Relaxed structures from a DFT study of N on O's site in amorphous In-Ga-Zn oxide (In:Ga:Zn = 2:3:1)

They can include metastable forms and reference structures, such as a clean host or a free molecule. Learned potentials proposed many of the starting structures, and made any amorphous part.

A periodic cell (Ga36In24NO101Zn12, charge +1), relaxed in r2SCAN:
174
Lattice="13.0351 0 0 0 13.0351 0 0 0 13.0351" pbc="T T T"
Ga 1.668 1.07 0.041
Ga 8.579 4.285 0.065
O 0.683 7.921 0.057
O 11.315 6.869 0.228
O 5.663 9.841 0.218
Ga 5.502 3.34 0.349
O 3.491 0.872 0.389
O 6.785 4.627 0.505
Ga 3.572 5.626 0.494
Ga 0.128 6.176 0.602
O 8.419 0.043 0.964
O 12.547 4.346 1.044
O 8.538 10.273 0.968
In 6.814 11.529 1.014
O 8.018 7.543 1.24
Ga 4.358 8.766 1.186
In 0.268 11.108 1.233
Zn 9.742 6.653 1.348
O 11.676 9.7 1.285
O 1.947 5.607 1.389
Ga 12.038 1.268 1.499
O 0.789 1.71 1.544
O 9.588 4.757 1.501
In 9.993 11.583 1.831
O 11.807 12.518 1.786
In 6.429 6.286 1.933
O 5.458 2.548 2.02
Ga 4.297 1.071 2.051
Zn 7.25 1.277 2.109
In 1.242 3.669 2.135
O 4.541 5.417 2.051
O 5.788 12.944 2.086
O 2.916 8.714 2.382
O 5.694 8.223 2.5
O 12.935 6.873 2.57
O 11.007 2.203 2.694
In 11.179 4.293 2.768
In 11.624 8.46 2.946
In 8.251 9.074 2.873
O 2.922 2.748 2.957
In 1.928 7.056 3.067
O 1.189 11.323 3.071
Zn 4.447 3.952 3.241
O 9.814 7.439 3.2
O 7.236 10.915 3.191
O 8.131 2.378 3.348
O 10.092 10.141 3.45
O 9.447 12.858 3.548
O 3.714 0.232 3.59
O 7.236 5.539 3.663
O 0.021 4.089 3.769
Ga 9.71 1.595 3.853
In 2.646 10.113 3.985
Zn 5.344 12.073 3.956
Ga 2.614 1.474 4.312
Zn 7.158 3.701 4.317
Zn 5.62 8.738 4.414
Ga 8.169 11.94 4.441
O 12.462 9.523 4.47
O 4.59 10.381 4.472
O 0.882 0.957 4.581
O 10.252 4.879 4.616
O 2.383 5.644 4.578
Ga 0.519 12.192 4.623
In 8.755 6.394 4.687
O 5.277 3.662 4.913
O 7.658 8.587 4.908
O 2.112 8.3 5.046
Ga 0.671 5.124 5.099
Ga 10.969 10.571 5.144
O 6.747 12.87 5.11
O 11.815 12.212 5.201
O 10.272 1.997 5.578
O 5.275 7.281 5.746
O 1.804 11.227 5.686
O 9.145 11.035 5.787
O 12.87 6.57 5.922
O 2.739 2.293 5.959
Zn 0.615 2.14 6.137
Ga 9.912 3.747 6.05
O 8.062 3.877 6.087
In 0.277 8.694 6.114
Ga 4.1 3.489 6.248
In 3.283 6.91 6.166
Ga 7.961 9.716 6.378
Zn 11.091 0.456 6.536
O 0.444 4.055 6.591
O 8.312 6.727 6.718
O 6.445 10.645 6.832
O 4.421 12.818 6.821
O 11.568 9.919 6.923
Ga 6.242 12.531 6.875
Ga 3.085 11.515 6.985
Ga 6.446 6.928 7.109
O 3.396 4.962 7.155
O 12.619 1.183 7.404
O 10.798 4.539 7.501
Ga 12.179 5.803 7.473
In 6.921 3.113 7.582
O 4.912 2.756 7.744
O 7.074 0.885 7.776
O 3.639 9.949 7.841
Ga 9.483 7.493 7.901
O 8.948 9.315 7.945
O 11.264 7.352 8.005
O 0.996 8.603 8.031
Zn 10.289 10.968 8.005
O 9.95 12.852 8.03
O 6.137 5.419 8.185
In 1.696 4.199 8.265
O 3.537 7.247 8.27
O 6.362 8.363 8.318
In 3.685 1.188 8.367
Ga 5.413 9.976 8.366
O 2.437 12.523 8.391
Ga 8.632 0.807 8.755
O 1.86 2.221 8.752
N 8.799 2.74 8.889
O 0.325 5.618 8.914
Ga 4.287 5.629 8.912
In 12.276 9.023 9.019
Ga 0.272 1.327 9.065
Ga 2.612 8.728 9.056
O 5.9 11.596 9.149
In 10.647 3.57 9.381
O 8.879 6.994 9.564
Zn 7.729 8.787 9.639
O 7.593 3.363 9.663
O 11.284 10.677 9.764
O 3.016 4.554 9.851
O 12.23 2.448 10.046
Ga 2.121 11.862 10.052
O 0.565 12.893 10.124
O 1.759 10.085 10.176
In 7.24 5.771 10.258
O 8.111 0.342 10.541
O 4.001 1.699 10.47
O 5.157 5.987 10.54
Ga 0.657 6.488 10.548
O 4.575 9.278 10.454
O 2.118 7.644 10.634
Ga 6.975 11.874 10.565
O 12.229 7.707 10.693
O 7.977 10.338 10.855
O 11.13 4.74 10.951
Zn 7.25 2.122 11.117
Ga 3.065 3.208 11.105
Zn 9.894 10.483 11.111
In 10.369 6.644 11.209
O 6.874 7.794 11.235
O 3.508 12.103 11.226
Ga 5.004 7.669 11.274
In 12.358 11.969 11.394
O 8.615 5.601 11.812
Ga 4.561 0.557 11.861
O 1.533 2.521 11.927
O 0.668 5.329 11.94
O 10.027 8.708 11.933
Ga 1.657 9.05 11.901
Ga 4.422 10.571 11.858
In 12.561 3.483 11.971
O 5.874 12.13 12.057
O 13.03 10.137 12.178
O 10.463 12.016 12.176
O 8.713 2.667 12.281
O 5.886 1.855 12.367
In 9.616 0.852 12.469
O 3.923 4.033 12.629
In 7.937 8.833 12.631
Ga 11.927 8.646 12.727
O 11.524 1.724 12.805
O 0.854 12.514 12.832
O 3.09 9.738 12.891
O 4.366 7.234 13.002

A periodic cell (Ga36In24NO101Zn12, charge +1), relaxed in HSE06:
174
Lattice="13.0351 0 0 0 13.0351 0 0 0 13.0351" pbc="T T T"
Ga 1.658 1.074 0.042
O 0.668 7.9 0.011
Ga 8.57 4.283 0.064
O 11.301 6.87 0.221
Ga 5.499 3.359 0.336
O 5.611 9.888 0.267
O 3.483 0.864 0.377
O 6.789 4.636 0.518
Ga 3.572 5.633 0.496
Ga 0.121 6.176 0.598
O 8.438 0.042 0.97
O 12.539 4.357 1.047
O 8.546 10.294 0.959
In 6.811 11.524 1.016
Ga 4.33 8.77 1.2
In 0.235 11.134 1.242
O 8.022 7.57 1.269
O 11.714 9.687 1.28
O 1.948 5.608 1.388
Zn 9.742 6.653 1.367
Ga 12.027 1.286 1.498
O 0.775 1.725 1.537
O 9.594 4.758 1.488
O 11.759 12.535 1.748
In 6.429 6.294 1.946
In 9.944 11.634 1.884
Ga 4.317 1.048 2.018
O 5.444 2.537 1.988
O 4.56 5.396 2.027
Zn 7.258 1.283 2.114
In 1.219 3.684 2.135
O 5.808 12.939 2.091
O 2.884 8.712 2.391
O 12.946 6.895 2.548
O 5.648 8.189 2.493
O 11.002 2.204 2.711
In 11.162 4.285 2.77
In 11.646 8.469 2.934
In 8.297 9.092 2.878
O 2.886 2.784 2.962
In 1.916 7.053 3.064
O 1.168 11.317 3.076
Zn 4.44 3.935 3.22
O 9.842 7.456 3.211
O 7.274 10.913 3.18
O 8.123 2.383 3.365
O 10.118 10.158 3.435
O 3.715 0.26 3.564
O 9.423 12.877 3.587
O 7.261 5.556 3.66
O 0.002 4.131 3.753
Ga 9.701 1.611 3.872
In 2.625 10.103 3.989
Zn 5.317 12.089 3.973
Ga 2.616 1.496 4.292
Zn 7.165 3.725 4.338
Zn 5.622 8.736 4.394
O 4.575 10.375 4.411
O 12.459 9.498 4.474
Ga 8.152 11.937 4.463
O 0.902 0.958 4.6
O 10.22 4.872 4.615
O 2.367 5.67 4.582
Ga 0.536 12.199 4.633
In 8.764 6.417 4.681
O 5.276 3.68 4.894
O 7.671 8.585 4.885
Ga 0.67 5.117 5.106
O 2.107 8.303 5.066
Ga 10.981 10.565 5.143
O 6.726 12.836 5.139
O 11.833 12.199 5.207
O 10.27 2.004 5.588
O 1.832 11.245 5.678
O 5.276 7.299 5.765
O 9.141 11.01 5.771
O 2.779 2.287 5.948
O 12.86 6.552 5.934
Ga 9.905 3.747 6.061
O 8.057 3.85 6.122
In 0.259 8.659 6.108
Zn 0.673 2.119 6.188
Ga 4.126 3.494 6.246
In 3.293 6.908 6.157
Ga 7.959 9.702 6.368
Zn 11.107 0.462 6.536
O 0.479 4.048 6.59
O 8.3 6.737 6.707
O 6.431 10.604 6.822
O 11.551 9.883 6.9
Ga 6.24 12.489 6.913
O 4.429 12.805 6.852
Ga 3.083 11.518 6.999
O 3.419 4.964 7.148
Ga 6.44 6.932 7.128
O 12.632 1.17 7.42
O 10.816 4.515 7.505
Ga 12.176 5.792 7.484
In 6.952 3.012 7.582
O 4.942 2.731 7.719
O 7.113 0.84 7.777
Ga 9.462 7.486 7.905
O 8.935 9.301 7.935
O 3.632 9.956 7.862
O 11.24 7.329 7.997
O 0.961 8.623 8.024
Zn 10.298 10.944 7.994
O 9.966 12.823 8.016
O 6.133 5.453 8.23
In 1.72 4.223 8.258
O 3.506 7.248 8.257
In 3.673 1.206 8.35
O 6.353 8.355 8.35
Ga 5.405 9.961 8.38
O 2.44 12.537 8.393
O 1.853 2.237 8.704
Ga 8.668 0.77 8.766
N 8.842 2.687 8.909
O 0.334 5.615 8.91
Ga 4.292 5.66 8.929
Ga 2.573 8.726 9.037
In 12.24 8.982 9.006
Ga 0.284 1.331 9.077
O 5.946 11.579 9.124
In 10.662 3.55 9.378
O 7.644 3.304 9.616
O 8.87 7.006 9.574
Zn 7.728 8.796 9.656
O 11.292 10.642 9.745
O 3.042 4.544 9.838
Ga 2.143 11.866 10.047
O 12.243 2.449 10.053
O 0.59 12.9 10.136
O 1.785 10.095 10.174
In 7.223 5.813 10.26
O 8.113 0.324 10.536
O 3.968 1.692 10.453
O 4.613 9.304 10.491
O 5.155 6.032 10.556
Ga 0.638 6.486 10.552
O 2.083 7.654 10.61
Ga 6.974 11.865 10.572
O 12.2 7.681 10.672
O 11.121 4.729 10.939
O 7.985 10.338 10.867
Zn 7.267 2.105 11.105
Ga 3.069 3.212 11.108
Zn 9.904 10.498 11.106
In 10.364 6.625 11.217
O 3.517 12.105 11.232
Ga 5.021 7.701 11.309
O 6.891 7.807 11.285
In 12.382 11.941 11.364
Ga 4.558 0.566 11.846
O 8.606 5.573 11.783
O 1.535 2.524 11.928
O 0.651 5.322 11.935
O 10.041 8.71 11.927
Ga 1.649 9.052 11.887
Ga 4.404 10.577 11.89
In 12.557 3.489 11.97
O 5.882 12.148 12.056
O 10.486 12.072 12.08
O 13.027 10.13 12.163
O 5.856 1.894 12.319
O 8.682 2.645 12.323
In 9.632 0.859 12.477
O 3.924 4.052 12.616
In 7.994 8.833 12.643
Ga 11.93 8.64 12.722
O 11.5 1.775 12.826
O 0.825 12.523 12.847
O 3.063 9.732 12.891
O 4.341 7.25 13.008

A periodic cell (Ga36In24NO101Zn12, net moment 1 μB), relaxed in r2SCAN:
174
Lattice="13.0351 0 0 0 13.0351 0 0 0 13.0351" pbc="T T T"
Ga 1.682 1.086 0.028
O 0.675 7.918 0.07
Ga 8.564 4.355 0.212
Ga 5.492 3.401 0.305
O 11.302 6.894 0.265
O 3.518 0.918 0.362
O 6.724 4.748 0.476
Ga 3.531 5.638 0.521
Ga 0.086 6.175 0.615
In 6.818 11.688 0.78
O 8.463 0.125 0.981
Ga 4.299 8.88 1.042
O 8.477 10.377 0.981
O 12.509 4.345 1.051
Zn 9.662 6.733 1.31
O 7.953 7.673 1.299
O 11.674 9.721 1.313
In 0.252 11.136 1.265
O 1.899 5.606 1.385
Ga 12.034 1.293 1.494
O 0.791 1.722 1.532
O 9.516 4.849 1.671
In 9.977 11.657 1.826
O 11.816 12.554 1.847
Ga 4.335 1.097 2.021
O 5.457 2.603 1.981
In 6.358 6.396 1.952
O 5.84 12.982 2.038
Zn 7.279 1.355 2.08
In 1.223 3.667 2.15
O 4.48 5.496 2.096
O 2.842 8.809 2.285
O 5.579 8.352 2.408
O 12.919 6.873 2.594
O 10.989 2.236 2.674
In 11.175 4.334 2.785
In 8.24 9.175 2.895
O 2.905 2.764 3.007
In 1.923 7.112 3.03
In 11.607 8.46 2.951
O 1.214 11.366 3.079
Zn 4.415 3.989 3.225
O 9.782 7.501 3.209
O 7.218 10.991 3.289
O 8.118 2.423 3.378
O 10.084 10.208 3.455
O 3.822 0.266 3.591
O 9.451 12.897 3.593
O 7.174 5.6 3.667
O 0 4.09 3.771
Ga 9.705 1.638 3.853
Zn 5.458 12.074 3.914
In 2.667 10.134 3.969
Ga 2.71 1.468 4.361
Zn 7.14 3.743 4.364
Zn 5.583 8.792 4.358
O 2.344 5.662 4.533
O 12.465 9.524 4.46
O 4.593 10.447 4.503
Ga 8.222 11.953 4.513
O 0.968 0.96 4.612
O 10.268 4.92 4.639
Ga 0.544 12.207 4.635
In 8.746 6.399 4.663
O 5.266 3.668 4.861
O 7.605 8.604 4.903
O 2.124 8.304 5.001
Ga 0.647 5.131 5.093
Ga 10.986 10.571 5.153
O 11.836 12.215 5.194
O 6.823 12.862 5.295
O 10.282 2.025 5.574
O 5.223 7.351 5.684
O 1.805 11.214 5.694
O 9.141 10.976 5.835
Ga 9.89 3.767 6.048
O 12.87 6.571 5.952
O 2.905 2.151 6.075
O 8.055 3.967 6.108
In 3.271 6.832 6.116
In 0.311 8.708 6.103
Zn 0.691 2.114 6.165
Ga 4.277 3.391 6.313
Ga 7.935 9.664 6.412
Zn 11.124 0.474 6.515
O 0.483 4.011 6.548
O 8.291 6.748 6.707
O 11.591 9.892 6.912
Ga 6.412 6.933 7.018
O 6.404 10.499 7.028
Ga 3.067 11.47 7.023
Ga 6.254 12.353 6.954
O 4.471 12.715 6.96
O 3.405 4.832 7.118
O 12.653 1.167 7.399
O 10.774 4.57 7.497
Ga 12.13 5.85 7.495
O 5.213 2.548 7.68
O 3.557 9.855 7.788
In 7.049 3.565 7.889
O 5.948 5.403 7.922
Ga 9.415 7.437 7.98
O 0.961 8.545 8.037
O 8.926 9.27 7.975
Zn 10.279 10.874 8.01
O 10.06 12.751 7.974
O 11.205 7.357 8.066
In 1.684 4.212 8.238
O 3.419 7.147 8.207
In 3.668 1.212 8.32
O 6.339 8.21 8.369
Ga 5.278 9.726 8.437
O 2.404 12.524 8.389
N 8.915 2.485 8.454
O 7.098 12.874 8.536
O 1.841 2.235 8.748
Ga 8.763 0.646 8.786
O 0.262 5.572 8.92
Ga 4.278 5.602 8.863
In 12.282 9.036 9.034
Ga 0.261 1.33 9.075
Ga 2.578 8.656 9.085
In 10.559 3.502 9.309
O 8.826 6.976 9.66
Zn 7.687 8.832 9.661
O 2.994 4.559 9.835
O 11.297 10.679 9.791
O 5.564 10.954 9.797
O 12.163 2.425 10.028
O 7.334 3.855 9.959
Ga 2.118 11.874 10.067
O 1.689 10.098 10.154
O 0.573 12.926 10.166
O 4.242 8.949 10.275
Ga 7.01 12.003 10.327
O 3.961 1.715 10.433
O 5.163 5.936 10.485
Ga 0.573 6.463 10.537
O 8.351 0.515 10.649
In 7.262 5.815 10.631
O 1.997 7.607 10.633
O 12.178 7.714 10.709
O 8.041 10.456 10.75
O 10.961 4.676 10.909
Zn 7.343 2.323 11.095
Ga 3.043 3.217 11.093
In 10.379 6.66 11.231
Ga 4.885 7.56 11.246
Zn 9.91 10.517 11.16
O 3.522 12.125 11.228
O 6.759 7.873 11.269
In 12.369 11.968 11.415
Ga 4.525 10.529 11.474
Ga 4.61 0.612 11.816
O 1.504 2.533 11.911
In 12.488 3.474 11.94
O 0.54 5.316 11.931
Ga 1.641 9.049 11.887
O 6.052 12.398 11.92
O 9.995 8.746 11.993
O 8.684 5.86 12.167
O 0.001 10.142 12.214
O 5.89 1.986 12.281
O 10.504 12.015 12.271
In 9.608 0.889 12.424
O 8.713 2.758 12.433
O 3.872 4.063 12.638
In 7.875 8.921 12.638
O 3.179 9.729 12.705
O 11.525 1.722 12.792
Ga 11.915 8.667 12.762
O 0.862 12.524 12.859
O 4.327 7.223 12.997
O 5.697 9.945 13.024

A periodic cell (Ga36In24NO101Zn12, net moment 1 μB), relaxed in HSE06:
174
Lattice="13.0351 0 0 0 13.0351 0 0 0 13.0351" pbc="T T T"
Ga 1.671 1.091 0.027
O 0.662 7.904 0.034
Ga 8.559 4.351 0.225
O 3.508 0.901 0.349
Ga 5.486 3.412 0.306
O 11.295 6.899 0.263
O 6.728 4.745 0.5
Ga 3.53 5.637 0.532
Ga 0.082 6.178 0.616
In 6.822 11.697 0.726
O 8.478 0.124 0.97
Ga 4.283 8.868 1.041
O 8.468 10.397 0.98
O 12.505 4.358 1.059
Zn 9.659 6.736 1.322
O 7.955 7.693 1.322
O 11.704 9.713 1.314
In 0.215 11.167 1.272
O 1.901 5.609 1.393
Ga 12.017 1.315 1.486
O 0.773 1.741 1.52
O 9.527 4.854 1.669
O 11.768 12.574 1.81
In 9.93 11.699 1.871
Ga 4.362 1.053 1.983
O 5.441 2.577 1.96
In 6.363 6.394 1.966
O 5.865 12.954 2.02
Zn 7.291 1.349 2.082
O 4.505 5.469 2.08
In 1.201 3.68 2.156
O 2.835 8.794 2.298
O 5.556 8.326 2.39
O 12.928 6.901 2.574
O 10.988 2.242 2.692
In 11.165 4.332 2.791
In 11.619 8.47 2.943
In 8.269 9.19 2.905
O 2.866 2.802 3.028
In 1.909 7.114 3.035
O 1.185 11.346 3.084
Zn 4.412 3.963 3.215
O 9.8 7.521 3.217
O 7.241 10.977 3.321
O 8.111 2.425 3.385
O 10.098 10.228 3.445
O 3.833 0.282 3.562
O 9.428 12.915 3.619
O 7.196 5.614 3.671
O 13.021 4.136 3.762
Ga 9.698 1.654 3.866
Zn 5.466 12.061 3.907
In 2.651 10.125 3.968
Ga 2.72 1.478 4.339
Zn 5.586 8.789 4.337
Zn 7.146 3.757 4.388
O 2.335 5.691 4.542
O 12.446 9.488 4.48
O 4.579 10.437 4.457
Ga 8.222 11.947 4.542
O 0.993 0.954 4.627
O 10.242 4.922 4.638
Ga 0.558 12.21 4.646
In 8.755 6.423 4.658
O 5.267 3.682 4.858
O 7.616 8.601 4.896
O 2.114 8.311 5.015
Ga 0.659 5.119 5.108
Ga 10.998 10.564 5.159
O 11.851 12.202 5.2
O 6.818 12.847 5.311
O 10.276 2.033 5.58
O 5.22 7.362 5.689
O 1.835 11.232 5.684
O 9.148 10.954 5.834
O 12.874 6.551 5.97
O 2.941 2.138 6.059
Ga 9.885 3.772 6.05
O 8.054 3.945 6.14
In 3.276 6.84 6.112
In 0.299 8.675 6.108
Zn 0.759 2.084 6.219
Ga 4.288 3.399 6.312
Ga 7.934 9.653 6.413
Zn 11.136 0.482 6.515
O 0.518 3.996 6.549
O 8.285 6.75 6.698
O 11.586 9.873 6.911
Ga 6.407 6.932 7.016
O 6.406 10.491 7.03
Ga 3.067 11.476 7.033
Ga 6.255 12.342 6.968
O 4.48 12.708 6.99
O 3.406 4.836 7.109
O 12.666 1.147 7.412
O 10.793 4.542 7.497
Ga 12.127 5.837 7.504
O 5.217 2.555 7.682
O 3.557 9.864 7.802
In 7.047 3.569 7.912
O 5.938 5.4 7.907
O 11.184 7.338 8.045
Ga 9.396 7.43 7.985
O 0.944 8.57 8.039
O 8.918 9.258 7.973
Zn 10.287 10.874 8.005
O 10.048 12.749 7.958
In 1.698 4.229 8.24
O 3.405 7.146 8.197
In 3.67 1.224 8.309
O 6.339 8.208 8.367
Ga 5.276 9.719 8.438
O 2.414 12.536 8.391
N 8.917 2.484 8.478
O 7.108 12.858 8.545
O 1.837 2.241 8.695
Ga 8.768 0.639 8.792
O 0.266 5.569 8.92
Ga 4.283 5.613 8.858
In 12.246 9 9.012
Ga 0.273 1.332 9.084
Ga 2.567 8.658 9.083
In 10.574 3.494 9.306
O 8.825 6.972 9.669
Zn 7.681 8.831 9.673
O 3.015 4.546 9.825
O 11.304 10.648 9.777
O 5.577 10.923 9.811
O 12.176 2.433 10.027
O 7.336 3.871 9.965
Ga 2.14 11.881 10.064
O 1.722 10.11 10.164
O 0.595 12.93 10.175
O 4.239 8.931 10.284
Ga 7.012 11.993 10.323
O 3.93 1.704 10.421
O 5.183 5.953 10.468
Ga 0.553 6.466 10.541
O 8.361 0.53 10.646
In 7.27 5.817 10.638
O 1.966 7.616 10.615
O 12.148 7.694 10.687
O 8.049 10.458 10.754
O 10.949 4.668 10.903
Zn 7.345 2.331 11.103
Ga 3.051 3.22 11.099
In 10.373 6.648 11.248
Zn 9.918 10.519 11.161
O 3.544 12.112 11.227
Ga 4.901 7.558 11.257
O 6.772 7.874 11.295
In 12.392 11.935 11.382
Ga 4.51 10.501 11.472
Ga 4.606 0.615 11.798
O 1.507 2.536 11.908
In 12.484 3.482 11.938
O 0.521 5.314 11.928
Ga 1.637 9.05 11.878
O 6.079 12.44 11.902
O 9.993 8.748 12.004
O 5.853 2.019 12.247
O 8.681 5.849 12.172
O 0 10.135 12.208
O 10.53 12.057 12.192
In 9.617 0.894 12.41
O 8.684 2.741 12.477
O 3.872 4.076 12.632
In 7.89 8.92 12.654
O 3.172 9.713 12.709
O 11.496 1.775 12.804
Ga 11.917 8.665 12.764
O 0.836 12.533 12.869
O 4.312 7.219 12.99
O 5.685 9.964 13.015

A periodic cell (Ga36In24NO101Zn12, charge -1), relaxed in r2SCAN:
174
Lattice="13.0351 0 0 0 13.0351 0 0 0 13.0351" pbc="T T T"
Ga 1.695 1.078 0.008
O 0.673 7.902 0.071
Ga 8.569 4.376 0.225
O 3.531 0.94 0.35
Ga 5.504 3.42 0.295
O 11.288 6.891 0.292
O 6.726 4.773 0.489
Ga 3.529 5.649 0.524
Ga 0.069 6.159 0.63
In 6.83 11.673 0.772
O 8.466 0.109 0.932
Ga 4.291 8.889 1.049
O 8.48 10.35 0.979
O 12.496 4.329 1.058
O 11.678 9.692 1.338
In 0.264 11.11 1.267
Ga 12.039 1.255 1.446
O 1.893 5.599 1.383
Zn 9.683 6.704 1.4
O 7.983 7.666 1.355
O 0.791 1.701 1.511
O 9.527 4.82 1.702
In 9.986 11.611 1.795
O 11.821 12.52 1.817
Ga 4.338 1.119 2.016
Zn 7.295 1.339 2.026
O 5.462 2.623 1.97
In 6.363 6.398 1.99
O 5.834 12.991 2.001
In 1.218 3.648 2.126
O 4.466 5.522 2.107
O 2.831 8.802 2.294
O 5.572 8.355 2.409
O 10.983 2.183 2.616
O 12.914 6.862 2.603
In 11.174 4.261 2.841
O 2.906 2.755 2.988
In 1.914 7.102 3.038
In 11.566 8.42 2.982
In 8.226 9.131 2.967
O 1.217 11.364 3.081
Zn 4.399 4.001 3.212
O 7.212 10.998 3.239
O 9.771 7.403 3.338
O 8.115 2.37 3.362
O 10.078 10.152 3.453
O 9.447 12.851 3.529
O 3.838 0.285 3.589
O 7.173 5.554 3.67
Ga 9.717 1.592 3.816
O 0.032 4.056 3.77
Zn 5.458 12.078 3.884
In 2.651 10.126 3.983
Zn 7.107 3.667 4.341
Ga 2.728 1.482 4.373
Zn 5.559 8.811 4.375
O 2.329 5.661 4.547
O 12.461 9.499 4.462
O 4.575 10.467 4.494
Ga 8.215 11.942 4.479
O 0.984 0.965 4.604
Ga 0.549 12.214 4.636
O 10.311 4.659 4.739
In 8.814 6.094 4.744
O 5.238 3.615 4.837
O 7.503 8.694 4.935
O 2.108 8.303 5.013
Ga 0.631 5.111 5.103
Ga 10.983 10.556 5.155
O 11.84 12.193 5.169
O 6.823 12.864 5.263
O 10.307 1.898 5.519
O 5.199 7.345 5.681
O 1.813 11.235 5.698
O 9.14 10.988 5.813
O 8.009 4.084 6.049
O 12.857 6.551 5.965
O 2.911 2.164 6.088
In 3.255 6.835 6.128
In 0.284 8.682 6.114
Zn 0.669 2.105 6.159
Ga 4.293 3.404 6.329
Ga 9.784 3.501 6.298
Ga 7.923 9.697 6.428
Zn 11.121 0.422 6.533
O 0.481 3.992 6.558
O 8.297 6.814 6.684
O 11.584 9.893 6.914
Ga 6.254 12.4 6.938
O 4.467 12.748 6.941
Ga 6.419 6.955 7
Ga 3.072 11.493 7.026
O 3.407 4.842 7.124
O 6.405 10.552 7.051
O 12.694 1.085 7.385
O 10.748 4.604 7.549
Ga 12.102 5.833 7.512
O 5.227 2.578 7.701
O 3.564 9.877 7.791
In 7.101 3.583 7.923
O 5.956 5.425 7.918
Ga 9.418 7.454 7.981
O 0.968 8.574 8.041
O 8.928 9.293 7.98
Zn 10.277 10.871 8.035
O 10.066 12.731 8.004
N 9.028 2.542 8.099
O 11.21 7.376 8.072
In 1.682 4.22 8.244
O 3.413 7.163 8.216
In 3.666 1.239 8.317
O 6.341 8.241 8.357
Ga 5.288 9.765 8.438
O 2.429 12.535 8.408
O 7.11 12.947 8.499
Ga 8.778 0.783 8.653
O 1.83 2.247 8.771
O 0.286 5.608 8.914
Ga 4.291 5.619 8.861
In 12.285 9.028 9.045
Ga 0.234 1.348 9.074
Ga 2.583 8.68 9.088
In 10.418 3.494 9.344
O 8.828 7.012 9.672
Zn 7.685 8.869 9.661
O 3.004 4.569 9.835
O 11.325 10.675 9.808
O 5.583 10.994 9.793
O 12.127 2.458 9.993
O 7.351 3.925 9.994
Ga 2.124 11.896 10.085
O 1.692 10.118 10.169
O 0.579 12.952 10.182
O 4.247 8.987 10.28
Ga 7.048 12.063 10.28
O 3.966 1.725 10.434
O 5.154 5.979 10.486
Ga 0.583 6.469 10.544
O 8.385 0.611 10.567
O 2.003 7.624 10.639
In 7.257 5.856 10.652
O 12.181 7.709 10.724
O 8.058 10.502 10.715
O 10.918 4.664 10.935
Zn 7.37 2.364 11.076
Ga 3.045 3.225 11.09
In 10.379 6.656 11.244
Zn 9.911 10.519 11.151
O 3.537 12.142 11.243
Ga 4.873 7.593 11.254
O 6.756 7.911 11.283
In 12.376 11.968 11.417
Ga 4.548 10.557 11.476
Ga 4.642 0.63 11.811
O 1.506 2.54 11.909
In 12.471 3.468 11.912
O 0.52 5.313 11.931
Ga 1.642 9.056 11.899
O 6.094 12.429 11.896
O 10.007 8.75 11.994
O 8.677 5.906 12.204
O 0.001 10.137 12.235
O 5.91 2.015 12.264
O 10.506 12.009 12.267
In 9.601 0.889 12.378
O 8.714 2.77 12.465
O 3.876 4.079 12.637
O 11.538 1.688 12.743
In 7.915 8.878 12.668
O 3.175 9.743 12.715
Ga 11.916 8.656 12.781
O 0.883 12.507 12.857
O 4.312 7.239 12.997
O 5.687 9.963 13.025
